Relaxed structures from a DFT study of CH2 adsorbed on Si-terminated Mo5Si3(110)

They can include metastable forms and reference structures, such as a clean host or a free molecule. Learned potentials proposed many of the starting structures, and made any amorphous part.

A slab (CH2Mo30Si24), relaxed in rev-vdW-DF2 with the first 21 atoms held:
57
Lattice="10.0396 0 0 -0.743 10.012 0 0 0 22.5" pbc="T T F"
Si 9.141 0.834 6
Si 7.344 2.503 6
Si 5.547 4.172 6
Si 3.75 5.84 6
Si 1.953 7.509 6
Si 0.156 9.178 6
Mo 6.842 0.161 7.01
Mo 1.4 1.508 7.01
Mo 3.248 3.498 7.01
Mo 7.846 4.845 7.01
Mo -0.346 6.835 7.01
Mo 4.251 8.183 7.01
Si 4.121 0.834 7.129
Si 0.527 4.172 7.129
Si 6.973 7.509 7.129
Mo 8.93 2.409 8.058
Mo 5.758 2.597 8.058
Mo 5.335 5.746 8.058
Mo 2.164 5.935 8.058
Mo 1.741 9.083 8.058
Mo 8.61 9.272 8.058
Mo 5.005 0.015 9.421
Si 0.79 0.815 9.382
Si 7.469 0.834 9.379
Mo 3.244 1.652 9.428
Mo 1.402 3.346 9.433
Si 3.869 4.191 9.388
Si 7.2 4.185 9.382
Mo -0.36 4.982 9.433
Mo 7.853 6.695 9.428
Si 0.3 7.506 9.388
Si 3.608 7.489 9.352
Mo 6.09 8.329 9.421
Mo 8.944 2.423 10.734
Mo 5.739 2.588 10.736
Mo 8.602 9.251 10.736
Mo 5.354 5.78 10.78
Mo 2.146 5.913 10.752
Mo 1.775 9.103 10.781
Mo 4.316 8.251 11.616
Mo 6.856 0.174 11.74
Mo 1.406 1.517 11.737
Mo 3.226 3.432 11.72
Mo 7.855 4.851 11.737
Mo -0.409 6.807 11.721
Si 4.133 0.823 11.846
Si 0.527 4.17 11.849
Si 6.962 7.519 11.846
Si 9.148 0.834 12.762
Si 7.345 2.509 12.762
Si 5.52 4.144 12.781
Si 3.709 5.761 12.77
Si 1.879 7.46 12.771
Si 0.132 9.147 12.781
C 2.915 6.739 14.212
H 3.562 7.434 14.764
H 2.333 6.111 14.905

A slab (CH2Mo30Si24), relaxed in rev-vdW-DF2 with the first 21 atoms held:
57
Lattice="10.0396 0 0 -0.743 10.012 0 0 0 22.5" pbc="T T F"
Si 9.141 0.834 6
Si 7.344 2.503 6
Si 5.547 4.172 6
Si 3.75 5.84 6
Si 1.953 7.509 6
Si 0.156 9.178 6
Mo 6.842 0.161 7.01
Mo 1.4 1.508 7.01
Mo 3.248 3.498 7.01
Mo 7.846 4.845 7.01
Mo -0.346 6.835 7.01
Mo 4.251 8.183 7.01
Si 4.121 0.834 7.129
Si 0.527 4.172 7.129
Si 6.973 7.509 7.129
Mo 8.93 2.409 8.058
Mo 5.758 2.597 8.058
Mo 5.335 5.746 8.058
Mo 2.164 5.935 8.058
Mo 1.741 9.083 8.058
Mo 8.61 9.272 8.058
Mo 4.992 0.019 9.432
Si 0.777 0.841 9.387
Si 7.463 0.836 9.376
Mo 3.228 1.662 9.44
Si 3.874 4.163 9.382
Si 7.214 4.177 9.377
Mo -0.37 5.007 9.421
Mo 7.844 6.696 9.424
Si 0.273 7.517 9.377
Si 3.622 7.513 9.377
Mo 6.084 8.334 9.43
Mo 1.392 3.367 9.514
Mo 8.948 2.439 10.715
Mo 5.751 2.591 10.724
Mo 5.333 5.755 10.716
Mo 2.132 5.918 10.712
Mo 1.732 9.103 10.735
Mo 8.598 9.263 10.718
Mo 6.811 0.152 11.725
Mo 7.826 4.858 11.735
Mo -0.37 6.842 11.729
Mo 4.249 8.204 11.728
Si 4.12 0.835 11.825
Mo 1.407 1.465 11.81
Mo 3.236 3.494 11.789
Si 6.964 7.508 11.834
Si 0.424 4.276 11.954
Si 9.092 0.803 12.72
Si 7.356 2.504 12.744
Si 3.754 5.871 12.724
Si 1.952 7.492 12.743
Si 5.541 4.173 12.77
Si 0.139 9.148 12.795
C 1.533 3.331 13.195
H 0.993 2.414 13.607
H 1.863 3.841 14.111

A slab (CH2Mo30Si24), relaxed in rev-vdW-DF2 with the first 21 atoms held:
57
Lattice="10.0396 0 0 -0.743 10.012 0 0 0 22.5" pbc="T T F"
Si 9.141 0.834 6
Si 7.344 2.503 6
Si 5.547 4.172 6
Si 3.75 5.84 6
Si 1.953 7.509 6
Si 0.156 9.178 6
Mo 6.842 0.161 7.01
Mo 1.4 1.508 7.01
Mo 3.248 3.498 7.01
Mo 7.846 4.845 7.01
Mo -0.346 6.835 7.01
Mo 4.251 8.183 7.01
Si 4.121 0.834 7.129
Si 0.527 4.172 7.129
Si 6.973 7.509 7.129
Mo 8.93 2.409 8.058
Mo 5.758 2.597 8.058
Mo 5.335 5.746 8.058
Mo 2.164 5.935 8.058
Mo 1.741 9.083 8.058
Mo 8.61 9.272 8.058
Mo 5.002 0.017 9.425
Si 0.773 0.83 9.382
Si 7.47 0.839 9.382
Mo 3.241 1.652 9.425
Mo 1.412 3.35 9.408
Si 3.878 4.174 9.382
Si 7.23 4.182 9.409
Mo -0.361 4.997 9.437
Mo 7.861 6.684 9.437
Si 0.27 7.499 9.409
Si 3.622 7.507 9.382
Mo 6.088 8.331 9.408
Mo 8.934 2.445 10.743
Mo 5.754 2.593 10.717
Mo 5.371 5.753 10.743
Mo 2.128 5.928 10.743
Mo 1.745 9.088 10.717
Mo 8.605 9.236 10.743
Mo 6.838 0.169 11.736
Mo 1.405 1.499 11.736
Mo 3.258 3.494 11.736
Mo 4.242 8.186 11.736
Si 4.121 0.834 11.836
Si 0.603 4.102 11.772
Si 6.897 7.579 11.772
Mo 7.856 4.856 11.903
Mo -0.357 6.824 11.903
Si 9.141 0.834 12.752
Si 7.338 2.483 12.77
Si 5.527 4.164 12.77
Si 3.75 5.84 12.752
Si 1.972 7.516 12.77
Si 0.162 9.198 12.77
C 8.77 5.84 13.583
H 9.43 5.225 14.215
H 8.111 6.456 14.216
